Relaxed structures from a DFT study of an adlayer of CH3O on Hf/N-terminated HfN(100)

They can include metastable forms and reference structures, such as a clean host or a free molecule. Learned potentials proposed many of the starting structures, and made any amorphous part.

A slab (C4H12Hf40N40O4), relaxed in rev-vdW-DF2 with the first 40 atoms held:
100
Lattice="10.1277 0 0 0 10.1277 0 0 0 25" pbc="T T F"
N 0.01 0 6
Hf 5.074 0 6
N 3.048 1.013 6
Hf 8.112 1.013 6
Hf 1.023 2.026 6
N 6.087 2.026 6
Hf 4.061 3.038 6
N 9.125 3.038 6
N 2.035 4.051 6
Hf 7.099 4.051 6
Hf 0.01 5.064 6
N 5.074 5.064 6
Hf 3.048 6.077 6
N 8.112 6.077 6
N 1.023 7.089 6
Hf 6.087 7.089 6
N 4.061 8.102 6
Hf 9.125 8.102 6
Hf 2.035 9.115 6
N 7.099 9.115 6
Hf 0.01 0 8.265
N 5.074 0 8.265
Hf 3.048 1.013 8.265
N 8.112 1.013 8.265
N 1.023 2.026 8.265
Hf 6.087 2.026 8.265
N 4.061 3.038 8.265
Hf 9.125 3.038 8.265
Hf 2.035 4.051 8.265
N 7.099 4.051 8.265
N 0.01 5.064 8.265
Hf 5.074 5.064 8.265
N 3.048 6.077 8.265
Hf 8.112 6.077 8.265
Hf 1.023 7.089 8.265
N 6.087 7.089 8.265
Hf 4.061 8.102 8.265
N 9.125 8.102 8.265
N 2.035 9.115 8.265
Hf 7.099 9.115 8.265
Hf 5.077 0.005 10.529
Hf 8.109 1.007 10.526
Hf 1.039 2.053 10.502
Hf 4.054 3.075 10.508
Hf 7.09 4.086 10.51
Hf 0.024 5.089 10.521
Hf 3.035 6.047 10.522
Hf 6.096 7.054 10.51
Hf 9.132 8.063 10.509
Hf 2.021 9.087 10.504
N 3.044 1.016 10.57
N 6.082 2.047 10.562
N 9.124 3.05 10.577
N 2.033 4.051 10.616
N 5.069 5.067 10.609
N 8.117 6.073 10.609
N 1.026 7.089 10.611
N 4.061 8.088 10.579
N 7.104 9.093 10.56
N 0.015 10.124 10.571
Hf 10.125 0.011 12.695
Hf 3.062 1.002 12.697
Hf 6.096 1.996 12.699
Hf 9.114 3.018 12.697
Hf 4.072 8.125 12.7
Hf 7.089 9.143 12.696
N 1.018 2.009 12.783
N 4.07 3.025 12.778
N 7.103 4.034 12.776
N 0.003 5.052 12.755
N 3.051 6.087 12.76
N 6.085 7.107 12.765
N 9.121 8.117 12.772
N 2.038 9.13 12.786
N 8.121 1.014 12.874
N 5.067 10.124 12.878
Hf 2.019 4.028 13.032
Hf 5.072 5.052 12.992
Hf 8.115 6.089 13.003
Hf 1.043 7.096 13.005
O 5.038 5.257 14.943
O 8.148 6.005 14.944
O 1.982 3.995 14.954
O 1.029 7.263 14.955
H 3.957 6.879 15.655
C 4.9 6.317 15.844
H 5.758 7.013 15.765
H 0.85 9.117 15.868
H 9.256 4.652 16.044
H 9.548 8.03 15.999
C 0.526 8.058 15.986
C 8.303 5.215 16.085
H 7.465 4.499 16.176
C 2.13 4.226 16.321
H 3.173 4.039 16.63
H 1.873 5.273 16.56
H 1.467 3.559 16.902
H 4.854 5.949 16.885
H 8.321 5.84 16.996
H 0.894 7.711 16.969

A slab (C4H12Hf40N40O4), relaxed in rev-vdW-DF2 with the first 40 atoms held:
100
Lattice="10.1277 0 0 0 10.1277 0 0 0 25" pbc="T T F"
N 0.01 0 6
Hf 5.074 0 6
N 3.048 1.013 6
Hf 8.112 1.013 6
Hf 1.023 2.026 6
N 6.087 2.026 6
Hf 4.061 3.038 6
N 9.125 3.038 6
N 2.035 4.051 6
Hf 7.099 4.051 6
Hf 0.01 5.064 6
N 5.074 5.064 6
Hf 3.048 6.077 6
N 8.112 6.077 6
N 1.023 7.089 6
Hf 6.087 7.089 6
N 4.061 8.102 6
Hf 9.125 8.102 6
Hf 2.035 9.115 6
N 7.099 9.115 6
Hf 0.01 0 8.265
N 5.074 0 8.265
Hf 3.048 1.013 8.265
N 8.112 1.013 8.265
N 1.023 2.026 8.265
Hf 6.087 2.026 8.265
N 4.061 3.038 8.265
Hf 9.125 3.038 8.265
Hf 2.035 4.051 8.265
N 7.099 4.051 8.265
N 0.01 5.064 8.265
Hf 5.074 5.064 8.265
N 3.048 6.077 8.265
Hf 8.112 6.077 8.265
Hf 1.023 7.089 8.265
N 6.087 7.089 8.265
Hf 4.061 8.102 8.265
N 9.125 8.102 8.265
N 2.035 9.115 8.265
Hf 7.099 9.115 8.265
Hf 5.118 0.015 10.509
Hf 8.114 1.014 10.539
Hf 0.979 2.011 10.509
Hf 4.079 3.029 10.506
Hf 7.112 4.005 10.51
Hf 0.001 5.045 10.505
Hf 3.049 6.077 10.535
Hf 6.096 7.107 10.505
Hf 9.114 8.148 10.509
Hf 2.018 9.124 10.506
N 0.007 0.003 10.617
N 3.049 1.013 10.577
N 6.09 2.023 10.619
N 9.123 3.035 10.616
N 2.032 4.031 10.565
N 5.094 5.06 10.563
N 8.112 6.077 10.577
N 1.004 7.093 10.562
N 4.066 8.123 10.565
N 7.103 9.118 10.612
Hf 3.048 1.013 12.693
Hf 2.047 4.074 12.695
Hf 5.05 5.076 12.693
Hf 8.112 6.077 12.69
Hf 1.048 7.078 12.693
Hf 4.05 8.079 12.695
N 8.112 1.012 12.766
N 1.041 2.029 12.777
N 4.044 3.041 12.789
N 7.095 4.071 12.778
N 0.012 5.084 12.787
N 6.087 7.071 12.785
N 9.13 8.08 12.771
N 2.052 9.114 12.792
N 5.058 10.124 12.78
N 3.049 6.077 12.891
Hf 6.074 2.041 13.034
Hf 9.141 3.045 13.01
Hf 7.085 9.112 12.991
Hf 0.025 10.111 13.034
O 7.107 8.883 14.949
O 0.038 0.001 14.963
O 5.985 1.999 14.963
O 9.112 3.214 14.952
H 7.053 6.926 15.636
H 8.634 7.772 15.799
C 7.534 7.907 15.849
H 7.556 4.098 15.984
C 8.648 3.922 16.058
H 9.156 4.905 16.143
H 5.68 0.429 16.262
C 9.865 0.374 16.275
C 5.766 1.53 16.259
H 8.776 0.514 16.393
H 0.239 1.323 16.53
H 4.841 1.967 16.68
H 6.606 1.81 16.921
H 7.274 8.181 16.888
H 8.841 3.364 16.993
H 0.074 9.723 16.983

A slab (C6H18Hf40N40O6), relaxed in rev-vdW-DF2 with the first 40 atoms held:
110
Lattice="10.1277 0 0 0 10.1277 0 0 0 25" pbc="T T F"
N 0.01 0 6
Hf 5.074 0 6
N 3.048 1.013 6
Hf 8.112 1.013 6
Hf 1.023 2.026 6
N 6.087 2.026 6
Hf 4.061 3.038 6
N 9.125 3.038 6
N 2.035 4.051 6
Hf 7.099 4.051 6
Hf 0.01 5.064 6
N 5.074 5.064 6
Hf 3.048 6.077 6
N 8.112 6.077 6
N 1.023 7.089 6
Hf 6.087 7.089 6
N 4.061 8.102 6
Hf 9.125 8.102 6
Hf 2.035 9.115 6
N 7.099 9.115 6
Hf 0.01 0 8.265
N 5.074 0 8.265
Hf 3.048 1.013 8.265
N 8.112 1.013 8.265
N 1.023 2.026 8.265
Hf 6.087 2.026 8.265
N 4.061 3.038 8.265
Hf 9.125 3.038 8.265
Hf 2.035 4.051 8.265
N 7.099 4.051 8.265
N 0.01 5.064 8.265
Hf 5.074 5.064 8.265
N 3.048 6.077 8.265
Hf 8.112 6.077 8.265
Hf 1.023 7.089 8.265
N 6.087 7.089 8.265
Hf 4.061 8.102 8.265
N 9.125 8.102 8.265
N 2.035 9.115 8.265
Hf 7.099 9.115 8.265
Hf 5.09 0.037 10.503
Hf 8.108 0.986 10.505
Hf 1.052 2.015 10.507
Hf 4.051 3.034 10.524
Hf 7.05 4.031 10.489
Hf 0.035 5.051 10.492
Hf 3.066 6.028 10.491
Hf 6.089 7.095 10.493
Hf 9.111 8.144 10.489
Hf 2.023 9.155 10.495
N 0.011 0.008 10.615
N 3.056 1.012 10.624
N 6.086 2.027 10.621
N 9.12 3.032 10.598
N 2.035 4.043 10.62
N 5.073 5.062 10.615
N 8.115 6.072 10.592
N 1.03 7.096 10.588
N 4.056 8.107 10.6
N 7.094 9.116 10.612
N 8.123 1.023 12.746
N 1.008 2.035 12.749
Hf 9.124 3.047 12.692
Hf 8.113 6.076 12.687
Hf 1.018 7.082 12.682
N 6.087 7.09 12.731
Hf 4.061 8.097 12.693
N 4.056 3.043 12.756
N 7.114 4.065 12.771
N 10.119 5.075 12.792
N 3.039 6.099 12.753
N 9.136 8.081 12.756
N 2.04 9.084 12.768
N 5.077 10.108 12.754
Hf 3.057 1.017 13.009
Hf 6.102 2.029 13.022
Hf 2.02 4.061 13.027
Hf 5.082 5.061 12.979
Hf 7.089 9.113 12.984
Hf 0.013 10.122 13.003
O 10.076 0.066 14.938
O 3.083 0.826 14.939
O 6.136 2.083 14.937
O 5.001 5.376 14.932
O 7.15 8.859 14.934
O 1.99 4.061 14.953
H 4.833 7.422 15.286
H 7.426 6.882 15.52
H 3.372 6.426 15.665
C 4.48 6.434 15.677
C 7.697 7.924 15.816
H 8.8 8.005 15.842
H 2.464 9.258 15.94
C 3.175 10.102 16.04
C 9.669 0.696 16.117
H 9.986 1.757 16.123
H 4.202 9.698 16.137
H 8.57 0.655 16.213
C 5.96 2.234 16.31
C 2.226 3.781 16.3
H 2.04 2.713 16.507
H 4.886 2.311 16.551
H 3.275 4.006 16.56
H 6.462 3.152 16.665
H 4.813 6.387 16.731
H 6.38 1.365 16.848
H 7.311 8.072 16.841
H 1.563 4.388 16.944
H 10.12 0.205 16.998
H 2.932 0.511 16.976

A slab (C6H18Hf40N40O6), relaxed in rev-vdW-DF2 with the first 40 atoms held:
110
Lattice="10.1277 0 0 0 10.1277 0 0 0 25" pbc="T T F"
N 0.01 0 6
Hf 5.074 0 6
N 3.048 1.013 6
Hf 8.112 1.013 6
Hf 1.023 2.026 6
N 6.087 2.026 6
Hf 4.061 3.038 6
N 9.125 3.038 6
N 2.035 4.051 6
Hf 7.099 4.051 6
Hf 0.01 5.064 6
N 5.074 5.064 6
Hf 3.048 6.077 6
N 8.112 6.077 6
N 1.023 7.089 6
Hf 6.087 7.089 6
N 4.061 8.102 6
Hf 9.125 8.102 6
Hf 2.035 9.115 6
N 7.099 9.115 6
Hf 0.01 0 8.265
N 5.074 0 8.265
Hf 3.048 1.013 8.265
N 8.112 1.013 8.265
N 1.023 2.026 8.265
Hf 6.087 2.026 8.265
N 4.061 3.038 8.265
Hf 9.125 3.038 8.265
Hf 2.035 4.051 8.265
N 7.099 4.051 8.265
N 0.01 5.064 8.265
Hf 5.074 5.064 8.265
N 3.048 6.077 8.265
Hf 8.112 6.077 8.265
Hf 1.023 7.089 8.265
N 6.087 7.089 8.265
Hf 4.061 8.102 8.265
N 9.125 8.102 8.265
N 2.035 9.115 8.265
Hf 7.099 9.115 8.265
Hf 5.089 0.035 10.493
Hf 8.118 1.008 10.497
Hf 1.03 2.029 10.496
Hf 4.077 3.066 10.504
Hf 7.075 4.054 10.505
Hf 0.021 5.096 10.506
Hf 3.033 6.042 10.503
Hf 6.107 7.046 10.493
Hf 9.149 8.092 10.506
Hf 1.989 9.099 10.49
N 0.008 0.003 10.617
N 3.048 1.012 10.582
N 6.092 2.028 10.617
N 9.125 3.048 10.589
N 2.035 4.046 10.62
N 5.071 5.068 10.614
N 8.116 6.07 10.615
N 1.028 7.086 10.618
N 4.06 8.101 10.61
N 7.102 9.102 10.581
Hf 3.054 1.008 12.684
N 1.024 2.02 12.741
Hf 9.127 3.036 12.685
N 0.005 5.045 12.747
N 3.055 6.087 12.742
Hf 4.065 8.107 12.693
Hf 7.092 9.12 12.684
N 8.114 1.015 12.757
N 4.063 3.024 12.753
N 7.116 4.035 12.753
N 6.086 7.113 12.76
N 9.108 8.111 12.752
N 2.054 9.128 12.768
N 5.066 10.111 12.796
Hf 0.01 0.006 13.013
Hf 6.093 2.012 13.021
Hf 2.026 4.034 13.026
Hf 5.072 5.058 12.978
Hf 8.116 6.087 13.002
Hf 1.04 7.087 13.012
O 10.02 0.167 14.947
O 1.992 3.925 14.947
O 5.017 5.283 14.929
O 8.131 5.957 14.94
O 1.06 7.168 14.932
O 6.043 1.997 14.957
H 3.902 6.883 15.636
H 5.7 7.057 15.743
C 4.857 6.342 15.824
H 8.44 1.151 15.851
H 7.474 4.273 15.937
C 8.224 5.08 16.026
C 9.45 0.758 16.079
H 9.234 4.627 16.072
C 5.567 2.146 16.262
C 2.132 3.79 16.323
C 0.803 7.486 16.264
H 10.076 1.596 16.441
H 5.206 3.176 16.42
H 9.843 7.568 16.436
H 4.732 1.446 16.457
H 1.269 8.452 16.528
H 2.194 2.723 16.61
H 3.052 4.293 16.67
H 9.359 0.023 16.899
H 1.27 4.237 16.851
H 4.823 5.98 16.869
H 1.208 6.704 16.932
H 6.366 1.932 16.995
H 8.05 5.614 16.977

A slab (C6H18Hf40N40O6), relaxed in rev-vdW-DF2 with the first 40 atoms held:
110
Lattice="10.1277 0 0 0 10.1277 0 0 0 25" pbc="T T F"
N 0.01 0 6
Hf 5.074 0 6
N 3.048 1.013 6
Hf 8.112 1.013 6
Hf 1.023 2.026 6
N 6.087 2.026 6
Hf 4.061 3.038 6
N 9.125 3.038 6
N 2.035 4.051 6
Hf 7.099 4.051 6
Hf 0.01 5.064 6
N 5.074 5.064 6
Hf 3.048 6.077 6
N 8.112 6.077 6
N 1.023 7.089 6
Hf 6.087 7.089 6
N 4.061 8.102 6
Hf 9.125 8.102 6
Hf 2.035 9.115 6
N 7.099 9.115 6
Hf 0.01 0 8.265
N 5.074 0 8.265
Hf 3.048 1.013 8.265
N 8.112 1.013 8.265
N 1.023 2.026 8.265
Hf 6.087 2.026 8.265
N 4.061 3.038 8.265
Hf 9.125 3.038 8.265
Hf 2.035 4.051 8.265
N 7.099 4.051 8.265
N 0.01 5.064 8.265
Hf 5.074 5.064 8.265
N 3.048 6.077 8.265
Hf 8.112 6.077 8.265
Hf 1.023 7.089 8.265
N 6.087 7.089 8.265
Hf 4.061 8.102 8.265
N 9.125 8.102 8.265
N 2.035 9.115 8.265
Hf 7.099 9.115 8.265
Hf 8.13 0.964 10.491
Hf 1.025 2.031 10.493
Hf 4.047 3.08 10.489
Hf 7.087 4.091 10.495
Hf 0.026 5.1 10.503
Hf 3.044 6.049 10.505
Hf 6.116 7.079 10.507
Hf 9.115 8.098 10.524
Hf 1.986 9.095 10.489
Hf 5.099 10.115 10.492
N 3.051 1.008 10.592
N 6.094 2.033 10.588
N 9.12 3.043 10.6
N 2.03 4.052 10.612
N 5.075 5.072 10.614
N 8.12 6.076 10.624
N 1.022 7.091 10.621
N 4.056 8.096 10.598
N 7.099 9.107 10.62
N 0.009 10.126 10.615
Hf 3.049 1.012 12.686
N 1.023 2.027 12.731
Hf 6.082 2.018 12.682
Hf 9.125 3.033 12.693
N 3.059 6.087 12.746
N 6.072 7.098 12.749
Hf 4.061 8.111 12.692
N 5.056 0.011 12.792
N 8.103 1.035 12.753
N 4.072 3.017 12.757
N 7.104 4.02 12.768
N 0.013 5.044 12.753
N 9.12 8.106 12.756
N 2.05 9.128 12.771
Hf 2.025 4.049 12.986
Hf 5.077 5.058 13.002
Hf 8.121 6.08 13.009
Hf 1.038 7.093 13.022
Hf 7.084 9.125 13.027
Hf 0.018 10.125 12.98
O 10.067 0.311 14.932
O 2.086 3.802 14.936
O 5.013 5.134 14.937
O 8.146 5.888 14.939
O 1.071 7.143 14.937
O 7.056 9.124 14.953
H 9.905 2.357 15.291
H 2.368 1.833 15.546
H 8.441 1.365 15.669
C 9.549 1.37 15.681
C 2.635 2.879 15.829
H 3.738 2.966 15.856
H 7.522 4.191 15.935
C 8.233 5.034 16.039
H 9.26 4.631 16.141
C 4.608 5.788 16.104
H 4.92 6.851 16.086
H 3.509 5.745 16.205
C 0.894 7.274 16.311
C 7.301 8.845 16.299
H 7.109 7.779 16.509
H 8.353 9.064 16.549
H 9.948 7.351 16.553
H 9.883 1.319 16.734
H 1.4 8.184 16.682
H 1.31 6.395 16.836
H 2.248 3.04 16.852
H 6.648 9.458 16.947
H 5.064 5.318 16.994
H 7.985 5.57 16.974

A slab (C6H18Hf40N40O6), relaxed in rev-vdW-DF2 with the first 40 atoms held:
110
Lattice="10.1277 0 0 0 10.1277 0 0 0 25" pbc="T T F"
N 0.01 0 6
Hf 5.074 0 6
N 3.048 1.013 6
Hf 8.112 1.013 6
Hf 1.023 2.026 6
N 6.087 2.026 6
Hf 4.061 3.038 6
N 9.125 3.038 6
N 2.035 4.051 6
Hf 7.099 4.051 6
Hf 0.01 5.064 6
N 5.074 5.064 6
Hf 3.048 6.077 6
N 8.112 6.077 6
N 1.023 7.089 6
Hf 6.087 7.089 6
N 4.061 8.102 6
Hf 9.125 8.102 6
Hf 2.035 9.115 6
N 7.099 9.115 6
Hf 0.01 0 8.265
N 5.074 0 8.265
Hf 3.048 1.013 8.265
N 8.112 1.013 8.265
N 1.023 2.026 8.265
Hf 6.087 2.026 8.265
N 4.061 3.038 8.265
Hf 9.125 3.038 8.265
Hf 2.035 4.051 8.265
N 7.099 4.051 8.265
N 0.01 5.064 8.265
Hf 5.074 5.064 8.265
N 3.048 6.077 8.265
Hf 8.112 6.077 8.265
Hf 1.023 7.089 8.265
N 6.087 7.089 8.265
Hf 4.061 8.102 8.265
N 9.125 8.102 8.265
N 2.035 9.115 8.265
Hf 7.099 9.115 8.265
Hf 5.116 0.019 10.492
Hf 8.104 0.986 10.507
Hf 1.026 2.033 10.496
Hf 4.07 3.058 10.506
Hf 7.072 4.059 10.506
Hf 0.005 5.069 10.498
Hf 3.062 6.028 10.49
Hf 6.12 7.077 10.504
Hf 9.095 8.114 10.504
Hf 2.004 9.126 10.498
N 0.004 0.005 10.613
N 3.06 1.015 10.582
N 6.088 2.028 10.618
N 9.115 3.035 10.591
N 2.032 4.048 10.616
N 5.077 5.069 10.613
N 8.114 6.073 10.62
N 1.022 7.088 10.582
N 4.062 8.099 10.607
N 7.096 9.111 10.618
Hf 3.043 1.005 12.686
N 8.117 1.031 12.743
N 1.024 2.033 12.739
N 4.049 3.026 12.749
Hf 9.127 3.038 12.693
N 0.015 5.061 12.747
Hf 1.029 7.09 12.687
N 6.075 7.095 12.735
Hf 4.054 8.105 12.697
N 7.11 4.042 12.751
N 3.035 6.091 12.752
N 9.143 8.095 12.76
N 2.042 9.104 12.82
N 5.053 10.121 12.764
Hf 6.085 2.026 13.017
Hf 2.025 4.048 13.026
Hf 5.075 5.063 12.965
Hf 8.126 6.076 13.022
Hf 7.087 9.114 13.011
Hf 0.023 10.12 12.979
O 10.091 0.291 14.931
O 6.016 2.079 14.942
O 4.962 5.349 14.921
O 8.196 5.928 14.947
O 7.104 9.06 14.934
O 1.983 4.02 14.955
H 9.943 2.333 15.298
H 4.989 7.394 15.306
H 8.455 1.364 15.62
H 3.43 6.54 15.65
C 9.559 1.351 15.674
C 4.535 6.442 15.676
H 8.864 4.432 16.211
C 8.129 5.26 16.172
C 5.628 2.216 16.274
C 2.084 3.919 16.341
H 7.12 4.839 16.322
C 7.455 8.848 16.267
H 5.142 3.194 16.43
H 8.546 8.706 16.359
H 4.92 1.415 16.559
H 9.862 1.287 16.735
H 1.935 2.874 16.67
H 3.082 4.247 16.681
H 4.84 6.343 16.735
H 6.949 7.951 16.663
H 1.32 4.548 16.835
H 6.505 2.148 16.944
H 7.159 9.715 16.885
H 8.356 5.951 17.004

A slab (C8H24Hf40N40O8), relaxed in rev-vdW-DF2 with the first 40 atoms held:
120
Lattice="10.1277 0 0 0 10.1277 0 0 0 25" pbc="T T F"
N 0.01 0 6
Hf 5.074 0 6
N 3.048 1.013 6
Hf 8.112 1.013 6
Hf 1.023 2.026 6
N 6.087 2.026 6
Hf 4.061 3.038 6
N 9.125 3.038 6
N 2.035 4.051 6
Hf 7.099 4.051 6
Hf 0.01 5.064 6
N 5.074 5.064 6
Hf 3.048 6.077 6
N 8.112 6.077 6
N 1.023 7.089 6
Hf 6.087 7.089 6
N 4.061 8.102 6
Hf 9.125 8.102 6
Hf 2.035 9.115 6
N 7.099 9.115 6
Hf 0.01 0 8.265
N 5.074 0 8.265
Hf 3.048 1.013 8.265
N 8.112 1.013 8.265
N 1.023 2.026 8.265
Hf 6.087 2.026 8.265
N 4.061 3.038 8.265
Hf 9.125 3.038 8.265
Hf 2.035 4.051 8.265
N 7.099 4.051 8.265
N 0.01 5.064 8.265
Hf 5.074 5.064 8.265
N 3.048 6.077 8.265
Hf 8.112 6.077 8.265
Hf 1.023 7.089 8.265
N 6.087 7.089 8.265
Hf 4.061 8.102 8.265
N 9.125 8.102 8.265
N 2.035 9.115 8.265
Hf 7.099 9.115 8.265
Hf 8.149 1.001 10.495
Hf 1.023 2.026 10.51
Hf 4.024 3.05 10.495
Hf 7.106 4.085 10.494
Hf 0.003 5.029 10.494
Hf 3.085 6.065 10.495
Hf 6.087 7.089 10.51
Hf 9.088 8.114 10.495
Hf 2.042 9.149 10.493
Hf 5.067 10.093 10.493
N 3.054 1.015 10.616
N 6.087 2.025 10.621
N 9.119 3.036 10.616
N 2.033 4.054 10.619
N 5.076 5.06 10.619
N 8.118 6.079 10.616
N 1.023 7.089 10.621
N 4.055 8.1 10.616
N 7.097 9.118 10.619
N 0.012 10.124 10.619
N 5.083 0.015 12.728
N 8.095 1.019 12.732
N 1.023 2.025 12.732
Hf 6.086 2.025 12.695
N 4.078 3.032 12.731
N 7.09 4.036 12.728
N 0.019 5.079 12.728
N 3.031 6.083 12.732
Hf 1.023 7.089 12.695
N 6.087 7.089 12.732
N 9.142 8.096 12.732
N 2.026 9.1 12.728
Hf 3.037 1.012 12.984
Hf 9.136 3.038 12.985
Hf 2.036 4.061 13.019
Hf 5.073 5.053 13.019
Hf 8.101 6.076 12.985
Hf 4.072 8.102 12.985
Hf 7.1 9.125 13.019
Hf 0.009 10.117 13.019
O 3.271 1.081 14.919
O 8.903 2.97 14.919
O 1.954 4.054 14.937
O 5.155 5.058 14.937
O 8.333 6.143 14.92
O 3.837 8.033 14.919
O 7.016 9.118 14.937
O 0.092 10.122 14.937
H 5.241 0.863 15.518
H 6.935 3.187 15.525
H 0.17 5.917 15.531
H 1.866 8.245 15.517
C 4.302 1.369 15.821
C 7.877 2.685 15.827
C 9.358 6.424 15.83
C 2.807 7.744 15.822
H 7.699 1.593 15.884
H 4.482 2.46 15.869
H 2.632 6.652 15.876
H 9.54 7.514 15.886
C 0.32 0.276 16.286
C 1.727 3.767 16.285
C 5.382 5.34 16.286
C 6.787 8.834 16.285
H 1.403 0.259 16.498
H 10.063 1.278 16.535
H 2.114 2.765 16.53
H 0.644 3.781 16.498
H 6.465 5.327 16.498
H 4.993 6.339 16.537
H 7.173 7.832 16.533
H 5.704 8.85 16.496
H 4.05 1.013 16.838
H 8.132 3.048 16.841
H 9.098 6.063 16.843
H 3.058 8.106 16.837
H 2.231 4.512 16.928
H 4.88 4.59 16.926
H 7.29 9.58 16.927
H 9.943 9.657 16.926

A slab (C8H24Hf40N40O8), relaxed in rev-vdW-DF2 with the first 40 atoms held:
120
Lattice="10.1277 0 0 0 10.1277 0 0 0 25" pbc="T T F"
N 0.01 0 6
Hf 5.074 0 6
N 3.048 1.013 6
Hf 8.112 1.013 6
Hf 1.023 2.026 6
N 6.087 2.026 6
Hf 4.061 3.038 6
N 9.125 3.038 6
N 2.035 4.051 6
Hf 7.099 4.051 6
Hf 0.01 5.064 6
N 5.074 5.064 6
Hf 3.048 6.077 6
N 8.112 6.077 6
N 1.023 7.089 6
Hf 6.087 7.089 6
N 4.061 8.102 6
Hf 9.125 8.102 6
Hf 2.035 9.115 6
N 7.099 9.115 6
Hf 0.01 0 8.265
N 5.074 0 8.265
Hf 3.048 1.013 8.265
N 8.112 1.013 8.265
N 1.023 2.026 8.265
Hf 6.087 2.026 8.265
N 4.061 3.038 8.265
Hf 9.125 3.038 8.265
Hf 2.035 4.051 8.265
N 7.099 4.051 8.265
N 0.01 5.064 8.265
Hf 5.074 5.064 8.265
N 3.048 6.077 8.265
Hf 8.112 6.077 8.265
Hf 1.023 7.089 8.265
N 6.087 7.089 8.265
Hf 4.061 8.102 8.265
N 9.125 8.102 8.265
N 2.035 9.115 8.265
Hf 7.099 9.115 8.265
Hf 8.148 0.999 10.495
Hf 1.025 2.023 10.511
Hf 4.025 3.047 10.495
Hf 7.105 4.084 10.492
Hf 0.004 5.028 10.492
Hf 3.085 6.064 10.494
Hf 6.086 7.089 10.51
Hf 9.088 8.113 10.494
Hf 2.043 9.149 10.495
Hf 5.067 10.093 10.495
N 3.055 1.013 10.619
N 6.087 2.024 10.622
N 9.119 3.034 10.617
N 2.034 4.053 10.619
N 5.075 5.059 10.618
N 8.118 6.078 10.615
N 1.023 7.088 10.621
N 4.055 8.099 10.617
N 7.097 9.117 10.619
N 0.013 10.123 10.619
N 5.085 0.013 12.733
N 8.095 1.013 12.728
N 1.024 2.023 12.735
Hf 6.089 2.025 12.7
N 4.078 3.03 12.731
N 7.091 4.037 12.721
N 0.018 5.074 12.728
N 3.031 6.081 12.733
Hf 1.022 7.087 12.696
N 6.087 7.086 12.731
N 9.142 8.093 12.729
N 2.026 9.097 12.728
Hf 3.043 1.015 12.998
Hf 9.138 3.038 12.976
Hf 2.036 4.059 13.016
Hf 5.073 5.051 13.017
Hf 8.1 6.073 12.982
Hf 4.071 8.1 12.985
Hf 7.101 9.12 13.019
Hf 0.01 10.114 13.018
O 3.258 1.036 14.927
O 8.843 2.922 14.913
O 1.945 4.04 14.935
O 5.163 5.031 14.932
O 8.354 6.125 14.916
O 3.845 8.012 14.921
O 7.021 9.084 14.94
O 0.074 10.108 14.936
H 6.798 2.933 15.289
H 0.206 5.864 15.467
H 1.897 8.205 15.591
H 5.13 0.575 15.667
H 7.667 1.389 15.657
C 7.75 2.492 15.673
C 9.412 6.385 15.796
H 2.65 6.582 15.817
C 2.839 7.673 15.833
H 9.613 7.472 15.851
C 4.194 1.079 15.966
H 4.423 2.127 16.239
C 0.266 0.243 16.293
C 1.726 3.722 16.278
C 5.42 5.204 16.293
C 6.806 8.722 16.273
H 1.34 0.194 16.542
H 10.026 1.251 16.543
H 2.12 2.717 16.498
H 0.645 3.727 16.498
H 6.508 5.213 16.475
H 7.276 7.748 16.482
H 5.724 8.633 16.47
H 5.002 6.162 16.643
H 7.839 2.825 16.725
H 9.178 6.026 16.816
H 3.806 0.567 16.867
H 4.961 4.385 16.879
H 2.231 4.455 16.934
H 3.125 7.96 16.863
H 9.851 9.63 16.91
H 7.234 9.482 16.953
